Relaxed surfaces of Ba3ZnRuIrO9 (P-3m1)

Miller indices refer to the conventional cell with roughly a = 5.9 Å, c = 14.3 Å. A slab's termination, or an adsorbate's site, needn't be the most stable one. Unless it was free, the lattice is the bulk crystal's, which may come from another functional.

A (0001) slab (12 Ba, 4 Ir, 36 O, 4 Ru and 4 Zn atoms), relaxed in r2SCAN+rVV10:
60
Lattice="5.7495 0 0 0 9.9729 0 0 0 29.9707" pbc="T T F"
Zn 0 9.838 8.485
O 1.505 8.846 8.79
O 4.245 8.846 8.79
O 0 1.58 9.109
O 2.875 6.508 9.146
O 1.383 3.995 9.181
O 4.367 3.995 9.181
Ba 0 6.406 9.174
Ba 2.875 1.698 9.377
Ru 2.875 8.146 9.924
Ru 0 3.254 10.11
O 1.568 7.494 11.345
O 4.182 7.494 11.345
O 2.875 9.759 11.277
O 0 4.764 11.445
Ba 2.875 4.913 11.431
O 1.33 2.432 11.522
O 4.419 2.432 11.522
Ba 0 9.918 11.627
Ir 2.875 8.263 12.672
Ir 0 3.231 12.796
Ba 0 6.557 13.711
O 1.479 9.061 13.735
O 4.27 9.061 13.735
Ba 2.875 1.608 13.795
O 1.395 4.055 13.827
O 4.354 4.055 13.827
O 2.875 6.627 13.759
O 0 1.613 13.891
Zn 2.875 4.905 14.976
Zn 0 9.891 14.976
O 1.396 5.753 16.126
O 4.354 5.753 16.126
O 0 8.196 16.061
O 1.479 0.747 16.217
O 4.27 0.747 16.217
O 2.875 3.182 16.194
Ba 0 3.251 16.242
Ba 2.875 8.201 16.159
Ir 0 6.577 17.156
Ir 2.875 1.545 17.281
Ba 0 9.863 18.325
O 1.33 7.376 18.431
O 4.42 7.376 18.431
Ba 2.875 4.894 18.521
O 0 5.045 18.507
O 1.567 2.314 18.608
O 4.182 2.314 18.608
O 2.875 0.048 18.676
Ru 0 6.554 19.843
Ru 2.875 1.661 20.028
Ba 2.875 8.109 20.576
O 2.875 3.299 20.807
Ba 0 3.402 20.779
O 1.382 5.813 20.772
O 4.367 5.813 20.772
O 0 8.228 20.844
O 1.505 0.962 21.163
O 4.245 0.962 21.163
Zn 0 9.942 21.468

A (21-31) slab (36 Ba, 12 Ir, 108 O, 12 Ru and 12 Zn atoms, net moment 2.5 μB), relaxed in r2SCAN+rVV10 with the first 74 atoms held:
180
Lattice="15.3217 0 0 5.4562 14.2097 0 0 0 28.4829" pbc="T T F"
Ba 1.138 1.891 11.916
Zn 10.913 10.97 12.067
Ba 15.231 5.838 12.218
O 18.038 12.894 12.25
O 11.499 2.702 12.43
O 6.535 9.667 12.393
Ba 5.37 0.28 12.523
O 9.822 4.973 12.487
O 8.186 7.381 12.502
Ba 14.205 9.711 12.545
O 12.566 12.138 12.54
O 3.856 2.758 12.565
Ir 3.118 4.629 12.664
O 2.695 6.488 12.839
O 5.435 13.64 12.881
Ru 5.62 3.679 13.02
Zn 17.479 8.477 13
Ru 14.016 13.275 12.98
O 14.201 3.313 13.119
O 16.941 10.466 13.161
Ir 16.519 12.325 13.336
O 15.78 14.196 13.435
Ba 8.81 2.464 13.477
O 7.071 4.816 13.46
Ba 5.431 7.243 13.455
O 11.451 9.573 13.498
O 9.814 11.981 13.513
O 2.682 0.043 13.57
O 13.102 7.286 13.607
O 1.598 4.059 13.75
Ba 4.406 11.116 13.782
Zn 8.724 5.984 13.933
Ba 13.042 0.853 14.084
O 15.85 7.909 14.116
O 4.346 4.682 14.259
O 14.766 11.926 14.296
O 5.997 2.395 14.368
Ba 12.017 4.725 14.411
O 10.377 7.152 14.406
Ba 8.638 9.504 14.389
O 7.124 11.982 14.431
O 13.09 14.197 14.353
Ir 6.385 13.853 14.53
O 15.828 1.502 14.705
O 18.568 8.655 14.747
Ru 11.828 8.29 14.846
Zn 15.291 3.491 14.866
Ru 8.888 12.903 14.886
O 14.753 5.48 15.027
O 17.469 12.538 14.985
Ir 14.33 7.339 15.202
Ba 3.243 2.257 15.321
O 13.592 9.211 15.301
Ba 12.078 11.688 15.343
O 10.338 14.04 15.327
O 9.262 4.587 15.364
O 7.626 6.995 15.379
O 5.949 9.267 15.436
O 10.913 2.301 15.473
Ba 17.539 6.13 15.648
O 20.188 13.284 15.616
Zn 6.535 0.999 15.799
Ba 16.31 10.077 15.95
O 13.661 2.923 15.982
O 7.614 13.906 16.125
O 12.577 6.94 16.162
O 10.901 9.211 16.219
O 9.265 11.62 16.234
O 8.188 2.167 16.272
Ba 6.449 4.519 16.255
O 4.935 6.996 16.297
Ba 15.284 13.949 16.277
Ir 4.197 8.868 16.396
O 19.096 10.726 16.571
O 10.932 12.739 8.03
O 14.164 7.922 8.071
O 12.468 10.335 8.087
O 3.737 0.948 8.166
O 16.969 8.471 8.647
O 1.591 2.481 8.809
Ba 9.839 10.182 8.823
Ba 12.908 5.609 8.9
O 11.492 7.931 8.926
O 8.276 12.964 8.96
Ir 2.017 0.619 9.066
Ru 12.951 9.006 9.215
Ru 10.046 13.723 9.219
O 4.286 9.451 9.271
O 15.835 6.047 9.371
Zn 16.253 4.162 9.476
Ir 15.444 7.977 9.524
O 6.11 0.735 9.72
O 14.805 9.843 9.729
Ba 13.008 12.302 9.749
Ba 4.311 2.903 9.83
O 10.261 5.288 9.773
O 11.921 2.982 9.887
O 8.756 7.791 9.854
O 7.069 10.066 9.895
O 5.926 14.194 9.911
Ba 3.296 7.003 10.147
Zn 7.599 1.716 10.414
O 14.6 3.696 10.369
Ba 17.434 10.623 10.41
O 3.237 0.603 10.576
O 9.175 2.818 10.646
O 13.747 7.565 10.569
Ba 7.706 5.435 10.739
O 6.034 7.772 10.687
O 12.095 9.966 10.708
O 10.427 12.464 10.658
Ir 5.32 9.666 10.751
Ba 11 0.614 10.869
O 2.224 4.371 10.931
Ru 10.673 4.033 11.022
O 4.81 11.531 11.01
Ru 7.801 8.692 11.126
O 16.434 8.177 11.235
Zn 19.781 13.501 11.197
O 13.592 1.152 11.405
Ir 13.196 3.074 11.439
O 12.416 4.948 11.502
Ba 7.621 12.202 11.503
O 8.254 0.315 11.587
O 6.508 2.825 11.583
O 4.875 5.019 11.648
Ba 10.968 7.482 11.575
O 9.264 9.851 11.575
O 15.309 12.287 11.702
O 3.811 9.05 11.879
O 16.359 3.749 16.594
Ru 9.699 3.271 16.728
Ru 6.674 7.997 16.791
Zn 18.597 12.747 16.784
O 12.519 0.489 16.853
O 15.134 7.53 16.933
Ba 9.794 6.647 17.005
Ir 12.112 2.381 17.096
O 11.406 4.282 17.137
Ba 6.34 11.483 17.07
O 5.46 2.078 17.239
O 8.22 9.137 17.224
O 12.457 13.737 17.217
O 3.712 4.389 17.33
O 14.145 11.382 17.367
Ba 15.302 1.171 17.487
Zn 9.813 10.247 17.452
O 18.035 8.367 17.593
Ba 14.226 4.919 17.698
O 16.829 12.1 17.792
O 10.364 1.882 18.02
O 5.394 8.976 18.024
O 2.769 2.049 18.15
O 8.784 4.235 18.129
Ba 13.172 9.132 18.054
Ba 9.86 13.886 18.099
O 7.152 6.741 18.196
O 11.318 11.221 18.17
Ir 2.001 3.92 18.339
Zn 16.401 7.76 18.378
O 16.867 5.89 18.466
O 19.605 12.859 18.522
O 13.098 2.428 18.653
Ru 4.455 2.949 18.724
Ru 12.813 12.431 18.665
O 15.82 9.561 18.804
Ba 4.249 6.385 18.91
Ba 7.573 1.564 18.992
Ir 15.342 11.513 19.01
O 14.57 13.376 19.019
Zn 7.469 5.132 19.052
O 15.823 3.362 19.202
O 5.936 4.161 19.178
Ba 18.503 10.553 19.16
Ba 17.417 14.179 19.406
O 5.01 1.651 19.844
O 3.277 4.029 19.847
O 13.608 11.08 19.85
O 11.852 13.432 19.81
O 16.485 11.809 20.424

A (01-12) slab (36 Ba, 12 Ir, 108 O, 12 Ru and 12 Zn atoms), relaxed in r2SCAN+rVV10:
180
Lattice="11.5115 0 0 -0.058 17.2986 0 0 0 29.4061" pbc="T T F"
O 1.358 11.305 8.187
O 4.313 11.308 8.191
O 7.113 11.305 8.187
O 10.069 11.309 8.191
O 2.864 3.199 8.635
O 8.619 3.199 8.635
O 2.838 8.935 8.63
O 8.594 8.935 8.63
Ba 5.712 9.089 8.626
Ba 11.468 9.089 8.626
Ba 2.855 5.721 8.799
Ba 8.611 5.721 8.799
Ir 2.834 10.889 9.187
Ir 8.59 10.89 9.187
O 2.83 12.654 10.125
O 8.586 12.654 10.125
Ba 5.709 12.467 10.171
Ba 11.465 12.467 10.171
O 1.389 7.25 10.324
O 7.145 7.25 10.324
O 4.281 7.255 10.346
O 10.037 7.255 10.346
Ru 2.863 3.039 10.419
Ru 8.619 3.039 10.419
Ru 2.834 8.532 10.618
Ru 8.589 8.532 10.618
O 1.513 10.062 10.612
O 4.151 10.063 10.613
O 7.269 10.062 10.612
O 9.907 10.064 10.613
O 1.578 1.541 10.658
O 4.15 1.529 10.665
O 7.334 1.541 10.658
O 9.906 1.529 10.665
O 1.506 4.45 10.662
O 7.262 4.45 10.662
O 4.229 4.452 10.656
O 9.985 4.452 10.656
Zn -0.019 5.776 10.789
Zn 5.737 5.776 10.789
Zn 2.847 14.408 10.954
Zn 8.603 14.408 10.954
O 2.778 16.347 11.103
O 8.533 16.347 11.103
Ba 5.691 16.545 11.287
Ba 11.446 16.545 11.287
Ir 2.865 0.787 11.96
Ir 8.621 0.787 11.96
O 1.298 14.101 12.047
O 7.054 14.101 12.047
O 4.453 14.216 11.966
O 10.209 14.216 11.966
O 2.869 2.678 12.547
O 8.625 2.678 12.547
Ba 5.74 2.886 12.496
Ba 11.496 2.886 12.496
O 2.834 8.441 12.512
O 8.59 8.441 12.512
Ba 5.714 8.725 12.604
Ba 11.47 8.725 12.604
O -0.01 6.003 12.738
O 5.746 6.003 12.738
Ba 2.828 11.532 12.706
Ba 8.584 11.532 12.706
Ba 2.864 5.66 12.762
Ba 8.62 5.66 12.762
O 5.705 11.7 12.757
O 11.461 11.7 12.757
O 1.469 0.326 13.244
O 4.27 0.315 13.238
O 7.225 0.326 13.244
O 10.026 0.315 13.238
Ir -0.033 13.635 13.38
Ir 5.722 13.635 13.38
O -0.042 15.342 14.228
Ba 2.836 15.346 14.193
O 5.714 15.342 14.228
Ba 8.591 15.346 14.193
Ru -0.011 5.929 14.646
Ru 5.744 5.929 14.646
O 1.359 10.074 14.609
O 4.294 10.088 14.596
O 7.114 10.074 14.609
O 10.05 10.088 14.596
Zn 0 0 14.703
Zn 5.756 0 14.703
O 1.317 4.401 14.701
O 4.423 4.417 14.657
O 7.073 4.401 14.701
O 10.178 4.417 14.658
Zn 2.849 8.649 14.703
Zn 8.605 8.649 14.703
O 1.275 12.881 14.749
O 4.38 12.898 14.706
O 7.031 12.881 14.749
O 10.136 12.898 14.705
O 1.403 7.21 14.81
O 4.339 7.225 14.797
O 7.159 7.21 14.81
O 10.095 7.225 14.797
Ru 5.709 11.37 14.76
Ru 11.465 11.37 14.76
Ba 2.862 1.953 15.213
O 5.74 1.957 15.178
Ba 8.618 1.953 15.213
O 11.495 1.957 15.178
Ir 5.731 3.664 16.026
Ir 11.487 3.663 16.026
O 1.428 16.984 16.168
O 4.229 16.972 16.162
O 7.183 16.984 16.168
O 9.984 16.972 16.162
O -0.007 5.598 16.649
O 5.749 5.598 16.649
Ba 2.833 11.639 16.644
Ba 8.589 11.639 16.645
Ba 2.87 5.767 16.7
Ba 8.626 5.767 16.7
O 5.708 11.296 16.668
O 11.464 11.296 16.668
Ba -0.016 8.573 16.802
Ba 5.739 8.573 16.802
O 2.864 8.857 16.894
O 8.619 8.857 16.894
Ba -0.042 14.413 16.91
Ba 5.714 14.413 16.91
O 2.828 14.621 16.859
O 8.584 14.621 16.859
O 1.245 3.083 17.44
O 7.001 3.083 17.441
O 4.4 3.198 17.359
O 10.155 3.198 17.359
Ir 2.833 16.511 17.446
Ir 8.588 16.511 17.446
Ba 0.007 0.753 18.119
Ba 5.763 0.754 18.119
O 2.92 0.952 18.303
O 8.676 0.952 18.303
Zn 2.851 2.891 18.453
Zn 8.607 2.891 18.452
Zn -0.039 11.523 18.617
Zn 5.716 11.523 18.617
O 4.191 12.849 18.744
O 9.947 12.849 18.744
O 1.547 15.77 18.741
O 4.12 15.758 18.748
O 7.303 15.77 18.741
O 9.875 15.758 18.748
O 1.547 7.235 18.793
O 4.185 7.237 18.794
O 7.303 7.235 18.793
O 9.941 7.237 18.794
Ru 2.864 8.766 18.788
Ru 8.62 8.766 18.788
O 1.469 12.846 18.75
O 7.225 12.846 18.75
Ru 2.835 14.259 18.987
Ru 8.59 14.259 18.987
O 1.416 10.044 19.061
O 4.308 10.049 19.083
O 7.172 10.044 19.061
O 10.064 10.049 19.083
Ba -0.011 4.832 19.235
Ba 5.745 4.832 19.235
O 2.867 4.645 19.282
O 8.623 4.645 19.281
Ir 2.864 6.409 20.219
Ir 8.62 6.409 20.219
Ba 2.843 11.577 20.607
Ba 8.599 11.577 20.607
Ba -0.015 8.209 20.781
Ba 5.741 8.209 20.781
O 2.859 8.363 20.776
O 8.615 8.363 20.776
O 2.834 14.1 20.771
O 8.59 14.1 20.771
O 1.384 5.99 21.216
O 4.34 5.993 21.22
O 7.14 5.99 21.215
O 10.096 5.993 21.219

A (10-13) slab (24 Ba, 8 Ir, 72 O, 8 Ru and 8 Zn atoms, net moment 0.3 μB), relaxed in r2SCAN+rVV10 with the first 49 atoms held:
120
Lattice="5.7495 0 0 -2.8747 20.5465 0 0 0 30.0963" pbc="T T F"
O 1.57 4.182 12.52
O 4.18 4.182 12.52
Ba 0 14.527 12.471
Ru 2.875 12.371 12.616
O 2.875 14.399 12.551
O 2.875 10.516 13.019
Ba 2.875 17.287 12.989
O 0 17.372 13.04
Ba 0 10.54 13.106
Zn 2.875 8.468 13.329
Ba 0 6.396 13.551
O 2.875 6.42 13.638
O 2.875 20.11 13.618
Ba 0 20.195 13.668
Ru 2.875 4.565 14.041
O 2.875 2.537 14.106
O -1.57 12.754 14.138
O 1.57 12.754 14.138
Ba 0 2.409 14.186
Ir 2.875 14.223 14.582
O 1.397 8.655 14.778
O 4.353 8.655 14.778
O -1.47 15.509 14.775
O 1.47 15.509 14.775
Zn 0 16.936 15.048
O 1.478 4.671 15.318
O 4.271 4.671 15.318
O -1.47 18.363 15.321
O 1.47 18.363 15.321
Ir 2.875 19.649 15.515
Ba 2.875 10.916 15.91
O 1.305 0.571 15.959
O 4.444 0.571 15.959
O 0 10.788 15.99
Ru 0 8.76 16.055
Ba 0 13.677 16.428
O 0 6.905 16.458
Ba 2.875 6.929 16.545
O 2.875 13.761 16.479
Zn 0 4.857 16.768
Ba 2.875 2.785 16.99
O 0 2.809 17.077
O 0 16.5 17.057
Ba 2.875 16.584 17.107
Ru 0 0.954 17.48
O 2.875 19.473 17.545
O 1.305 9.143 17.577
O 4.444 9.143 17.577
Ba 0 19.345 17.625
O -1.446 15.836 8.018
O 1.446 15.836 8.018
O 1.283 4.898 8.18
O 4.466 4.898 8.18
Zn 2.875 4.143 8.625
Ir 0 6.158 8.756
Ru 0 15.892 9.046
Ba 2.875 18.103 9.094
O 1.302 7.668 9.186
O 4.447 7.668 9.186
O 0 17.952 9.162
O 0 0.293 9.511
O 0 13.961 9.552
Ba 2.875 0.248 9.733
Ba 2.875 14.306 9.752
O 2.875 2.877 10.015
O 0 10.143 10.07
Zn 0 12.101 10.091
Ba 0 2.985 10.2
Ba 2.875 9.865 10.151
Ru 0 8.235 10.523
O 0 6.22 10.726
O -1.303 16.312 10.716
O 1.303 16.312 10.716
Ba 2.875 6.185 10.92
Ir 0 17.753 11.158
O -1.542 12.242 11.264
O 1.542 12.242 11.264
O -1.395 19.056 11.36
O 1.395 19.056 11.36
Zn 2.875 20.524 11.474
O 1.463 1.398 11.891
O 4.287 1.398 11.891
O 1.404 8.388 11.868
O 4.345 8.388 11.868
Ir 2.875 2.7 12.091
Ir 0 10.608 18.014
O 1.484 4.885 18.208
O 4.265 4.885 18.208
O -1.381 11.959 18.162
O 1.381 11.959 18.162
Zn 2.875 13.347 18.588
O 1.338 1.052 18.82
O 4.411 1.052 18.82
O -1.398 14.815 18.756
O 1.398 14.815 18.756
Ir 0 16.118 18.94
O 2.875 7.046 19.322
O -1.304 17.556 19.383
O 1.304 17.556 19.383
Ru 2.875 5.027 19.548
Ba 0 7.358 19.465
O 0 10.302 19.851
Zn 2.875 1.21 20.004
O 2.875 3.143 20.038
Ba 0 3.514 19.974
Ba 2.875 10.346 19.981
Ba 0 13.05 20.333
Ba 2.875 19.572 20.349
O 2.875 12.958 20.539
O 0 19.902 20.554
O 1.574 5.606 20.869
O 4.176 5.606 20.869
O 0 15.909 20.933
Ba 2.875 15.779 20.999
Ru 0 17.976 21.053
Ir 2.875 7.204 21.258
O 1.501 8.313 21.596
O 4.248 8.313 21.596
O -1.45 18.025 22.078
O 1.45 18.025 22.078
